Ag2InGaSSe3 (P1)

This crystal was modelled from Ag2In2SSe3 (C2; itself a constructed crystal) by replacing 50% of the In by Ga in an ordered pattern.

The geometry is from HSE06 (our DFT code, 420 eV cutoff). Values from r2SCAN (our DFT code) and the machine-learned potential PET-OMAD-S follow a separate relaxation.

Computing times, on virtual CPUs of a shared AMD EPYC server
Method | k-points | One run
HSE06 (our DFT code) | 4×4×4 | 1.8 min on 2 CPUs
r2SCAN (our DFT code) | 5×5×5 | 2.7 min on 1 CPU
r2SCAN+rVV10 (our DFT code) | 5×5×5 | 75 s on 1 CPU
HISS (our DFT code) | 3×3×3 | 2.1 min on 1 CPU
PET-OMAD-S | n/a | under 1 s on 1 CPU
One run is the wall time to compute the 8-atom cell from scratch, at fixed geometry with those k-points, plus any analysis of its bands, orbitals and charges, which differs between methods. Semilocal runs correct the energies, forces and stresses of HSE06 (our DFT code) and HISS (our DFT code) for a coarse k-mesh, and a single run's time leaves them out.

The formation energy's elemental references include the S8 molecule.

The crystal is triclinic (P1). Its primitive cell in POSCAR format:
Ag2InGaSSe3
1.0
6.3909 -3.0407 -0.0708
6.3826 3.023 -0.0675
-2.7031 0.0067 5.3519
S Se Ag Ga In
1 3 2 1 1
Direct
0.7309 0.2807 0.4929
0.2863 0.7251 0.0195
0.9911 0.4938 0.2603
0.5228 0.9678 0.7271
0.1189 0.1192 0.852
0.8811 0.8849 0.1489
0.6367 0.6093 0.3772
0.3871 0.3643 0.6221

In has 1 S at 2.50 and 3 Se at 2.59 to 2.60 Å; Ga has 1 S at 2.30 and 3 Se at 2.42 Å; Ag has 1 S at 2.55 to 2.58 and 3 Se at 2.66 to 2.71 Å.

Property | HSE06 | r2SCAN | PET-OMAD-S
Band gap (eV) | 1.33 | 0.78 | n/a
Formation energy (eV/atom) | −0.572 | −0.558 | −0.408
Volume per atom (Å³) | 25.77 | 25.49 | 24.84
Bulk modulus (GPa) | n/a | n/a | 53
Harmonic-mean electron mass (m_e) | n/a | 0.103 | n/a
Harmonic-mean hole mass (m_e) | n/a | 0.29 | n/a

In HSE06 the gap is direct. Local-orbital LDA in the program CP2K disagrees on the band gap, giving 0.08 eV. PBEsol in our DFT code disagrees on the band gap, giving 0.21 eV.

At 0 K, HSE06 finds no imaginary vibration at the zone centre.